Relaxed structures from a DFT study of the Σ25 (430)[001] symmetric tilt grain boundary in diamond-cubic Ge

They can include metastable forms and reference structures, such as a clean host or a free molecule. Learned potentials proposed many of the starting structures, and made any amorphous part.

One form of the boundary (Ge112), relaxed in r2SCAN:
112
Lattice="5.6767 0 0 2.8383 14.1917 0 0 0 31.8536" pbc="T T T"
Ge 5.078 9.05 0.395
Ge 6.502 11.038 0.645
Ge 5.094 13.042 0.849
Ge 3.677 0.85 1.007
Ge 2.27 2.854 1.198
Ge 3.657 4.874 1.464
Ge 2.244 6.838 1.953
Ge 3.674 8.781 2.42
Ge 2.219 10.751 2.661
Ge 3.655 12.73 2.824
Ge 5.093 0.549 2.986
Ge 0.836 2.559 3.15
Ge 5.156 4.585 3.366
Ge 6.503 6.573 3.967
Ge 5.058 8.515 4.498
Ge 6.512 10.479 4.717
Ge 3.603 0.255 4.913
Ge 5.018 12.445 4.852
Ge 2.28 2.299 5.089
Ge 3.718 4.322 5.26
Ge 2.362 6.276 5.896
Ge 3.702 8.22 6.658
Ge 2.155 10.186 6.841
Ge 0.738 1.887 6.92
Ge 3.575 12.205 6.874
Ge 7.802 14.162 6.896
Ge 5.182 3.924 7.124
Ge 1.419 5.314 7.901
Ge 3.333 3.924 8.678
Ge 2.1 1.887 8.882
Ge 4.94 12.205 8.928
Ge 6.39 14.162 8.906
Ge 6.36 10.186 8.961
Ge 4.813 8.22 9.144
Ge 6.153 6.276 9.906
Ge 4.797 4.322 10.542
Ge 0.559 2.299 10.713
Ge 4.912 0.255 10.889
Ge 3.497 12.445 10.95
Ge 7.679 10.479 11.085
Ge 3.457 8.515 11.304
Ge 2.012 6.573 11.835
Ge 3.359 4.585 12.436
Ge 2.002 2.559 12.652
Ge 3.422 0.549 12.816
Ge 4.86 12.73 12.978
Ge 6.296 10.751 13.141
Ge 4.841 8.781 13.382
Ge 6.271 6.838 13.849
Ge 4.858 4.874 14.338
Ge 6.245 2.854 14.604
Ge 4.838 0.85 14.795
Ge 3.421 13.042 14.953
Ge 7.69 11.038 15.157
Ge 3.437 9.05 15.407
Ge 2.01 7.096 15.864
Ge 3.437 5.142 16.322
Ge 2.013 3.154 16.571
Ge 3.421 1.15 16.776
Ge 4.838 13.341 16.934
Ge 6.245 11.338 17.124
Ge 4.858 9.317 17.391
Ge 6.271 7.353 17.879
Ge 4.841 5.411 18.347
Ge 6.296 3.441 18.588
Ge 4.86 1.462 18.751
Ge 3.422 13.643 18.913
Ge 7.679 11.633 19.077
Ge 3.359 9.607 19.293
Ge 2.012 7.618 19.894
Ge 3.457 5.677 20.425
Ge 2.003 3.713 20.644
Ge 3.497 1.747 20.779
Ge 4.912 13.937 20.839
Ge 6.235 11.892 21.016
Ge 4.797 9.87 21.187
Ge 6.153 7.916 21.823
Ge 4.813 5.972 22.585
Ge 0.713 0.03 22.823
Ge 4.94 1.987 22.801
Ge 6.36 4.005 22.768
Ge 7.777 12.305 22.847
Ge 3.333 10.268 23.051
Ge 7.096 8.878 23.828
Ge 5.182 10.268 24.605
Ge 2.125 0.03 24.832
Ge 6.415 12.305 24.808
Ge 3.575 1.987 24.854
Ge 2.155 4.005 24.888
Ge 3.702 5.972 25.07
Ge 2.362 7.916 25.833
Ge 3.718 9.87 26.469
Ge 7.956 11.892 26.64
Ge 3.603 13.937 26.816
Ge 5.018 1.747 26.877
Ge 0.836 3.713 27.012
Ge 5.058 5.677 27.231
Ge 6.503 7.618 27.762
Ge 5.156 9.607 28.363
Ge 6.513 11.633 28.578
Ge 5.093 13.643 28.743
Ge 3.655 1.462 28.904
Ge 2.219 3.441 29.068
Ge 3.674 5.411 29.309
Ge 2.244 7.353 29.776
Ge 3.657 9.317 30.265
Ge 2.27 11.338 30.531
Ge 3.677 13.341 30.722
Ge 5.094 1.15 30.88
Ge 0.825 3.154 31.084
Ge 5.078 5.142 31.334
Ge 6.505 7.096 31.791

One form of the boundary (Ge216), relaxed in r2SCAN:
216
Lattice="11.3533 0 0 -2.8383 14.1917 0 0 0 30.8427" pbc="T T T"
Ge 2.101 1.962 0.294
Ge 7.77 1.948 0.351
Ge 0.674 3.948 0.539
Ge 6.333 3.924 0.664
Ge 2.077 5.942 0.852
Ge 7.746 5.93 0.852
Ge 6.345 7.936 1.018
Ge 0.697 7.972 1.088
Ge 2.094 9.995 1.28
Ge 7.721 9.932 1.402
Ge 0.64 11.941 1.697
Ge 6.357 11.964 1.651
Ge 2.09 13.922 1.976
Ge 7.805 13.904 2.062
Ge 3.484 1.682 2.342
Ge 9.195 1.667 2.37
Ge 10.615 3.655 2.543
Ge 4.919 3.646 2.655
Ge 9.201 5.632 2.783
Ge 3.485 5.657 2.837
Ge -0.786 7.659 3.008
Ge 4.924 7.653 2.954
Ge 3.589 9.692 3.173
Ge 9.132 9.615 3.41
Ge -0.859 11.612 3.676
Ge 4.959 11.701 3.655
Ge 3.538 13.695 3.943
Ge -2.197 13.627 4.185
Ge 2.082 1.424 4.393
Ge 7.854 1.395 4.461
Ge 0.627 3.38 4.585
Ge 6.365 3.353 4.634
Ge 7.798 5.345 4.752
Ge 2.013 5.398 4.797
Ge 6.414 7.365 4.851
Ge 0.604 7.442 4.976
Ge 2.109 9.39 5.029
Ge 7.709 9.389 5.438
Ge 0.671 11.305 5.538
Ge 6.424 11.458 5.671
Ge 1.927 13.403 5.735
Ge 7.905 13.313 6.414
Ge 3.439 1.147 6.479
Ge 9.201 1.076 6.638
Ge 4.969 3.075 6.656
Ge 10.644 3.094 6.67
Ge 3.532 5.058 6.686
Ge 9.225 5.071 6.717
Ge 4.983 6.976 6.718
Ge 3.646 8.942 6.826
Ge -0.924 7.165 6.9
Ge 4.812 10.983 7.394
Ge 8.513 8.623 7.693
Ge 2.844 12.427 7.691
Ge 0.874 10.989 7.998
Ge 6.6 7.166 8.49
Ge 2.034 8.945 8.566
Ge 0.734 3.09 8.722
Ge 6.368 3.082 8.727
Ge 2.162 5.068 8.68
Ge 7.794 5.064 8.685
Ge 0.698 6.978 8.664
Ge 2.161 1.067 8.752
Ge 7.917 1.16 8.904
Ge -2.224 13.312 8.978
Ge 3.75 13.413 9.646
Ge -0.741 11.458 9.719
Ge 9.323 9.39 9.943
Ge 5.001 11.31 9.85
Ge 5.075 7.447 10.416
Ge 3.566 9.394 10.366
Ge -0.738 7.365 10.529
Ge 9.244 5.339 10.642
Ge 3.657 5.408 10.579
Ge -0.622 3.386 10.8
Ge 4.99 3.352 10.752
Ge 3.496 1.401 10.929
Ge 9.281 1.425 10.993
Ge 7.878 13.623 11.205
Ge 2.142 13.705 11.441
Ge 6.532 11.615 11.709
Ge 0.724 11.708 11.739
Ge 7.9 9.62 11.968
Ge 2.087 9.695 12.224
Ge 0.742 7.66 12.43
Ge 6.476 7.658 12.378
Ge 2.202 5.68 12.547
Ge 7.823 5.615 12.602
Ge 6.403 3.617 12.759
Ge 0.771 3.69 12.814
Ge 2.154 1.677 13.016
Ge 7.877 1.681 13.046
Ge -2.126 13.91 13.329
Ge 3.587 13.925 13.409
Ge 5.03 11.944 13.684
Ge -0.673 11.968 13.744
Ge 9.297 9.946 13.979
Ge 3.596 9.988 14.113
Ge 5.009 7.972 14.311
Ge -0.695 7.943 14.356
Ge 3.626 5.951 14.506
Ge 9.258 5.93 14.562
Ge 4.997 3.918 14.735
Ge -0.651 3.962 14.835
Ge 3.566 1.946 15.045
Ge 9.27 1.973 15.086
Ge 5.029 0.004 15.403
Ge 10.69 0 15.405
Ge 6.414 12.23 15.715
Ge 0.745 12.243 15.772
Ge 7.841 10.244 15.961
Ge 2.182 10.268 16.086
Ge 6.438 8.249 16.273
Ge 0.769 8.261 16.273
Ge 2.17 6.256 16.439
Ge 7.818 6.219 16.509
Ge 6.421 4.197 16.702
Ge 0.794 4.26 16.824
Ge 2.158 2.228 17.072
Ge 7.875 2.25 17.119
Ge 6.425 0.27 17.397
Ge 0.71 0.288 17.484
Ge -0.68 12.525 17.792
Ge 5.031 12.51 17.763
Ge -2.1 10.537 17.964
Ge 3.596 10.546 18.076
Ge -0.686 8.56 18.205
Ge 5.03 8.535 18.259
Ge 3.591 6.539 18.376
Ge 9.301 6.533 18.43
Ge 4.926 4.499 18.594
Ge -0.617 4.577 18.831
Ge 3.556 2.491 19.076
Ge 9.374 2.579 19.098
Ge 4.977 0.497 19.365
Ge 10.712 0.565 19.606
Ge 6.433 12.768 19.815
Ge 0.661 12.797 19.882
Ge 7.888 10.812 20.006
Ge 2.15 10.839 20.055
Ge 0.717 8.847 20.173
Ge 6.502 8.793 20.218
Ge 2.101 6.827 20.272
Ge 7.911 6.75 20.397
Ge 6.406 4.801 20.45
Ge 0.806 4.803 20.859
Ge 7.844 2.886 20.959
Ge 2.091 2.733 21.093
Ge 6.588 0.788 21.157
Ge 0.61 0.879 21.835
Ge 5.076 13.044 21.9
Ge 3.532 7.215 22.139
Ge -0.71 9.121 22.138
Ge 4.983 9.134 22.107
Ge -2.129 11.097 22.091
Ge 3.546 11.116 22.077
Ge -0.686 13.116 22.06
Ge 4.869 5.249 22.247
Ge 9.439 7.027 22.321
Ge 3.703 3.209 22.816
Ge 5.671 1.765 23.112
Ge 0.002 5.569 23.114
Ge 7.641 3.202 23.419
Ge 1.915 7.026 23.911
Ge 6.481 5.246 23.987
Ge 7.817 7.214 24.086
Ge 0.721 9.128 24.107
Ge 6.353 9.124 24.102
Ge 2.147 11.11 24.148
Ge 7.781 11.101 24.143
Ge 6.354 13.124 24.173
Ge 0.598 13.032 24.326
Ge 10.739 0.88 24.399
Ge 4.765 0.779 25.067
Ge 9.256 2.733 25.14
Ge 3.514 2.881 25.271
Ge -0.808 4.801 25.365
Ge 4.949 4.798 25.787
Ge 3.44 6.745 25.837
Ge 9.253 6.827 25.95
Ge 4.858 8.784 26
Ge -0.729 8.853 26.063
Ge 3.525 10.84 26.174
Ge 9.137 10.806 26.221
Ge -0.766 12.767 26.415
Ge 5.019 12.791 26.35
Ge 0.637 0.569 26.626
Ge 6.373 0.486 26.863
Ge 1.983 2.577 27.131
Ge 7.791 2.484 27.16
Ge 0.615 4.572 27.39
Ge 6.428 4.496 27.646
Ge 2.039 6.533 27.799
Ge 7.773 6.532 27.851
Ge 6.313 8.512 27.968
Ge 0.692 8.577 28.023
Ge 7.744 10.501 28.235
Ge 2.112 10.574 28.181
Ge 6.361 12.514 28.437
Ge 0.638 12.511 28.467
Ge 4.928 0.267 28.831
Ge 10.641 0.282 28.75
Ge 3.485 2.248 29.105
Ge 9.188 2.223 29.165
Ge -0.782 4.246 29.4
Ge 4.919 4.204 29.534
Ge 3.506 6.219 29.732
Ge 9.21 6.249 29.777
Ge 4.889 8.24 29.927
Ge -0.743 8.261 29.984
Ge 3.518 10.274 30.156
Ge 9.166 10.229 30.257
Ge -0.755 12.218 30.507
Ge 4.949 12.246 30.467
Ge 0.664 0 30.827
Ge 3.486 14.188 30.825

The cleaved cell (Ge112), relaxed in r2SCAN with forces of up to 0.14 eV/Å left:
112
Lattice="5.6767 0 0 2.8383 14.1917 0 0 0 44.8536" pbc="T T F"
Ge 2.629 6.756 6.794
Ge 3.677 0 7.183
Ge 3.061 4.423 7.48
Ge 2.347 2.09 7.703
Ge 6.217 10.006 7.669
Ge 4.604 8.007 8.185
Ge 5.253 12.228 8.193
Ge 6.445 6.283 8.654
Ge 4.963 4.318 9.067
Ge 0.565 2.251 9.351
Ge 4.766 0.28 9.452
Ge 3.314 12.41 9.663
Ge 7.553 10.388 9.846
Ge 3.434 8.459 10.304
Ge 1.992 6.54 10.762
Ge 3.455 4.584 11.052
Ge 2.036 2.576 11.319
Ge 3.392 0.537 11.485
Ge 4.796 12.722 11.679
Ge 6.259 10.738 11.939
Ge 4.82 8.781 12.293
Ge 6.226 6.796 12.715
Ge 4.831 4.822 13.074
Ge 0.582 2.842 13.301
Ge 4.83 0.839 13.477
Ge 3.402 13.03 13.708
Ge 7.66 11.037 13.946
Ge 3.398 9.039 14.267
Ge 1.985 7.069 14.691
Ge 3.407 5.097 15.069
Ge 1.99 3.117 15.312
Ge 3.428 1.132 15.497
Ge 4.829 13.335 15.686
Ge 6.223 11.328 15.919
Ge 4.835 9.308 16.219
Ge 6.244 7.33 16.69
Ge 4.818 5.375 17.104
Ge 6.28 3.409 17.343
Ge 4.839 1.438 17.504
Ge 3.409 13.628 17.675
Ge 7.666 11.62 17.863
Ge 3.334 9.589 18.108
Ge 1.988 7.594 18.696
Ge 3.438 5.647 19.195
Ge 1.981 3.687 19.413
Ge 3.478 1.723 19.545
Ge 4.897 13.914 19.611
Ge 6.219 11.873 19.802
Ge 4.783 9.85 19.989
Ge 6.132 7.89 20.622
Ge 4.788 5.946 21.369
Ge 6.342 3.985 21.549
Ge 0.694 0.011 21.597
Ge 4.92 1.969 21.578
Ge 7.763 12.287 21.631
Ge 3.315 10.251 21.847
Ge 7.078 8.856 22.621
Ge 5.165 10.25 23.395
Ge 2.106 0.012 23.61
Ge 3.558 1.969 23.64
Ge 6.392 12.288 23.588
Ge 2.135 3.985 23.678
Ge 3.691 5.943 23.864
Ge 2.346 7.886 24.618
Ge 3.699 9.844 25.255
Ge 7.94 11.871 25.414
Ge 3.581 13.915 25.594
Ge 4.999 1.726 25.673
Ge 0.822 3.686 25.815
Ge 5.038 5.643 26.041
Ge 6.492 7.584 26.548
Ge 5.147 9.579 27.14
Ge 6.494 11.614 27.348
Ge 5.077 13.627 27.52
Ge 3.64 1.439 27.714
Ge 2.193 3.411 27.89
Ge 3.66 5.369 28.134
Ge 2.227 7.319 28.563
Ge 3.645 9.288 29.033
Ge 2.27 11.324 29.285
Ge 3.664 13.335 29.501
Ge 5.063 1.128 29.712
Ge 0.809 3.117 29.928
Ge 5.053 5.097 30.179
Ge 6.489 7.047 30.567
Ge 5.07 9.018 31.003
Ge 6.488 11.024 31.229
Ge 5.092 13.031 31.473
Ge 3.681 0.84 31.736
Ge 2.245 2.833 31.916
Ge 3.65 4.81 32.19
Ge 2.201 6.782 32.582
Ge 3.638 8.732 32.985
Ge 2.194 10.722 33.239
Ge 3.649 12.735 33.448
Ge 5.147 0.588 33.72
Ge 0.924 2.576 33.973
Ge 5.072 4.534 34.167
Ge 6.498 6.46 34.596
Ge 4.85 8.371 35.103
Ge 6.362 10.362 35.218
Ge 5.142 12.502 35.42
Ge 3.827 0.235 35.763
Ge 2.416 2.289 35.985
Ge 3.843 4.311 36.267
Ge 2.003 6.007 36.698
Ge 2.564 10.098 36.766
Ge 3.304 12.422 37.014
Ge 3.678 7.912 37.372
Ge 0.472 2.302 37.451
Ge 5.739 4.647 38.025
Ge 4.886 0.17 38.06

The cleaved cell (Ge112), relaxed in r2SCAN with forces of up to 0.20 eV/Å left:
112
Lattice="5.6767 0 0 2.8383 14.1917 0 0 0 44.8536" pbc="T T F"
Ge 5.486 8.997 6.517
Ge 0.9 2.257 7.016
Ge 5.927 6.658 7.191
Ge 3.401 12.295 7.416
Ge 5.238 4.331 7.518
Ge 7.448 10.289 7.913
Ge 5.281 0.301 7.999
Ge 3.595 8.554 8.35
Ge 2.136 6.57 8.799
Ge 3.446 4.537 9.154
Ge 1.978 2.561 9.289
Ge 3.361 0.52 9.5
Ge 4.716 12.709 9.624
Ge 6.272 10.764 10.026
Ge 4.839 8.812 10.435
Ge 6.307 6.868 10.784
Ge 4.905 4.865 11.134
Ge 0.596 2.841 11.322
Ge 4.816 0.846 11.528
Ge 3.427 13.062 11.727
Ge 7.66 11.088 12.024
Ge 3.395 9.088 12.367
Ge 2.017 7.1 12.792
Ge 3.448 5.135 13.125
Ge 2.009 3.148 13.345
Ge 3.433 1.168 13.566
Ge 4.831 13.368 13.733
Ge 6.235 11.374 13.998
Ge 4.851 9.352 14.302
Ge 6.253 7.369 14.769
Ge 4.837 5.407 15.175
Ge 6.308 3.451 15.396
Ge 4.858 1.481 15.564
Ge 3.43 13.674 15.734
Ge 7.681 11.667 15.936
Ge 3.349 9.635 16.185
Ge 2.004 7.636 16.771
Ge 3.457 5.689 17.264
Ge 1.998 3.729 17.478
Ge 3.499 1.771 17.612
Ge 4.913 13.963 17.676
Ge 6.237 11.925 17.874
Ge 4.798 9.9 18.064
Ge 6.152 7.942 18.698
Ge 4.808 5.995 19.441
Ge 4.939 2.02 19.646
Ge 6.361 4.036 19.619
Ge 0.714 0.064 19.666
Ge 7.78 12.34 19.703
Ge 3.333 10.304 19.923
Ge 7.093 8.908 20.7
Ge 5.183 10.308 21.469
Ge 2.125 0.069 21.681
Ge 3.576 2.025 21.709
Ge 6.413 12.346 21.661
Ge 2.154 4.042 21.755
Ge 3.711 5.998 21.942
Ge 2.364 7.94 22.701
Ge 3.717 9.901 23.324
Ge 7.958 11.93 23.487
Ge 5.018 1.785 23.742
Ge 3.602 13.975 23.668
Ge 0.843 3.743 23.896
Ge 5.055 5.697 24.126
Ge 6.512 7.635 24.637
Ge 5.161 9.633 25.207
Ge 6.51 11.669 25.415
Ge 5.096 13.686 25.595
Ge 3.662 1.501 25.783
Ge 2.21 3.469 25.979
Ge 3.686 5.421 26.228
Ge 2.241 7.36 26.663
Ge 3.66 9.339 27.095
Ge 7.951 11.376 27.353
Ge 3.677 13.386 27.569
Ge 5.091 1.194 27.775
Ge 0.846 3.18 28.032
Ge 5.06 5.141 28.293
Ge 6.519 7.083 28.689
Ge 5.091 9.066 29.049
Ge 6.498 11.076 29.295
Ge 5.09 13.092 29.544
Ge 3.681 0.893 29.769
Ge 2.255 2.877 30.049
Ge 3.699 4.864 30.341
Ge 2.235 6.819 30.724
Ge 3.673 8.785 31.016
Ge 2.238 10.784 31.262
Ge 3.639 12.794 31.5
Ge 5.054 0.598 31.778
Ge 0.859 2.569 32.058
Ge 5.172 4.599 32.316
Ge 6.59 6.585 32.812
Ge 5.019 8.515 33.033
Ge 6.482 10.48 33.214
Ge 4.994 12.436 33.502
Ge 3.604 0.261 33.763
Ge 2.246 2.32 34.079
Ge 3.77 4.293 34.281
Ge 2.353 6.237 34.877
Ge 3.856 8.321 35.21
Ge 7.663 10.066 35.314
Ge 3.532 12.066 35.497
Ge 7.896 14.132 35.723
Ge 0.779 1.948 36.059
Ge 5.097 3.995 36.341
Ge 5.841 9.05 36.947
Ge 5.407 11.556 37.039
Ge 1.248 5.624 37.068
Ge 6.038 13.903 37.29
Ge 2.872 3.666 37.413
Ge 1.844 1.569 38.337
